Relaxed structures: Fm-3m MgSe(100) on Fm-3m BaO(100)

1 cell of MgSe(100) on 1 of BaO(100), with [01-1] along [011]; the film is strained by +1.2% and +1.2% in the plane and −0.5% along its normal. The learned potential PET-MAD placed the film on the substrate, for up to three pairs of terminations. DFT then relaxed up to 6 Å on each side of the interface, with the rest of the substrate held and the rest of the film rigid, and the same atoms of each slab alone.

The interface (7 Ba, 7 Mg, 7 O and 7 Se atoms), relaxed in r2SCAN+rVV10:
28
Lattice="3.9007 0 0 0 3.9007 0 0 0 50.4" pbc="T T F"
Ba 3.9 3.9 7.348
O 1.946 1.942 7.486
O 3.893 0.004 10.019
Ba 1.953 1.954 10.078
Ba 0 0 12.858
O 1.95 1.95 12.858
O 0 0 15.616
Ba 1.95 1.95 15.616
Ba 0 0 18.374
O 1.95 1.95 18.374
Ba 1.953 1.951 21.136
O 0.006 3.899 21.058
Ba 0.003 0.004 23.875
O 1.954 1.958 24.125
Mg 1.954 1.958 26.396
Se 0.005 0.009 26.821
Se 1.957 1.96 29.374
Mg 0.006 0.009 29.484
Se 0.005 0.01 32.137
Mg 1.956 1.96 32.137
Mg 0.005 0.01 34.85
Se 1.956 1.96 34.85
Se 0.005 0.01 37.563
Mg 1.956 1.96 37.563
Se 1.955 1.957 40.236
Mg 0.009 0.012 40.335
Mg 1.959 1.958 42.851
Se 0.009 0.003 43.058

The strained slab of Fm-3m MgSe(100) alone (7 Mg and 7 Se atoms), relaxed in r2SCAN+rVV10:
14
Lattice="3.9007 0 0 0 3.9007 0 0 0 30.24" pbc="T T F"
Se 0.009 0.014 6.888
Mg 1.959 1.965 7.117
Mg 0.01 0.015 9.631
Se 1.96 1.965 9.723
Se 0.01 0.017 12.407
Mg 1.961 1.967 12.407
Mg 0.01 0.017 15.12
Se 1.961 1.967 15.12
Se 0.01 0.017 17.833
Mg 1.961 1.967 17.833
Se 1.96 1.964 20.505
Mg 0.014 0.019 20.605
Mg 1.964 1.965 23.121
Se 0.014 0.01 23.328
